Relaxed crystal structures

Ho5PdSb2 (Pnma), relaxed in r2SCAN+rVV10:
{"group": "Pnma", "cell": {"a": 12.052, "b": 8.787, "c": 7.898}, "sites": [["Ho", "4c", 0.0005, 0.25, 0.0402], ["Ho", "4c", 0.2129, 0.25, 0.3335], ["Ho", "4c", 0.3013, 0.25, 0.8618], ["Ho", "8d", 0.0689, 0.0453, 0.6826], ["Pd", "4c", 0.4851, 0.25, 0.0816], ["Sb", "8d", 0.1735, 0.5072, 0.0642]]}

Ho5CoSb2 (Pnma), relaxed in r2SCAN+rVV10:
{"group": "Pnma", "cell": {"a": 12.01, "b": 8.67, "c": 7.78}, "sites": [["Ho", "4c", 0.002, 0.25, 0.0484], ["Ho", "4c", 0.1935, 0.25, 0.6244], ["Ho", "4c", 0.2965, 0.25, 0.1555], ["Ho", "8d", 0.065, 0.5358, 0.3224], ["Co", "4c", 0.01, 0.25, 0.4345], ["Sb", "8d", 0.1726, 0.0078, 0.9306]]}

Pr5NiSb2 (Pbam), relaxed in r2SCAN+rVV10:
{"group": "Pbam", "cell": {"a": 8.217, "b": 12.56, "c": 4.602}, "sites": [["Pr", "2a", 0, 0, 0], ["Pr", "4g", 0.1379, 0.2985, 0], ["Pr", "4h", 0.185, 0.5608, 0.5], ["Ni", "2c", 0, 0.5, 0], ["Sb", "4h", 0.0784, 0.8258, 0.5]]}

Pr5PdSb2 (Pnma), relaxed in r2SCAN+rVV10:
{"group": "Pnma", "cell": {"a": 12.696, "b": 9.199, "c": 8.269}, "sites": [["Pr", "4c", 0.0006, 0.25, 0.0346], ["Pr", "4c", 0.2113, 0.25, 0.3407], ["Pr", "4c", 0.2967, 0.25, 0.8618], ["Pr", "8d", 0.0655, 0.0422, 0.6882], ["Pd", "4c", 0.4835, 0.25, 0.0788], ["Sb", "8d", 0.1748, 0.5065, 0.0704]]}

Ho5CoBi2 (Pnma), relaxed in r2SCAN+rVV10:
{"group": "Pnma", "cell": {"a": 12.181, "b": 8.76, "c": 7.899}, "sites": [["Ho", "4c", 0.0023, 0.25, 0.0539], ["Ho", "4c", 0.1894, 0.25, 0.6171], ["Ho", "4c", 0.2995, 0.25, 0.1536], ["Ho", "8d", 0.0635, 0.5379, 0.3246], ["Co", "4c", 0.0089, 0.25, 0.4335], ["Bi", "8d", 0.1731, 0.0091, 0.9293]]}

Ho5NiBi2 (Pnma), relaxed in r2SCAN+rVV10:
{"group": "Pnma", "cell": {"a": 12.168, "b": 8.766, "c": 7.94}, "sites": [["Ho", "4c", 0.0014, 0.25, 0.049], ["Ho", "4c", 0.19, 0.25, 0.6226], ["Ho", "4c", 0.298, 0.25, 0.1569], ["Ho", "8d", 0.0647, 0.5397, 0.3224], ["Ni", "4c", 0.0108, 0.25, 0.4259], ["Bi", "8d", 0.1738, 0.0083, 0.9314]]}
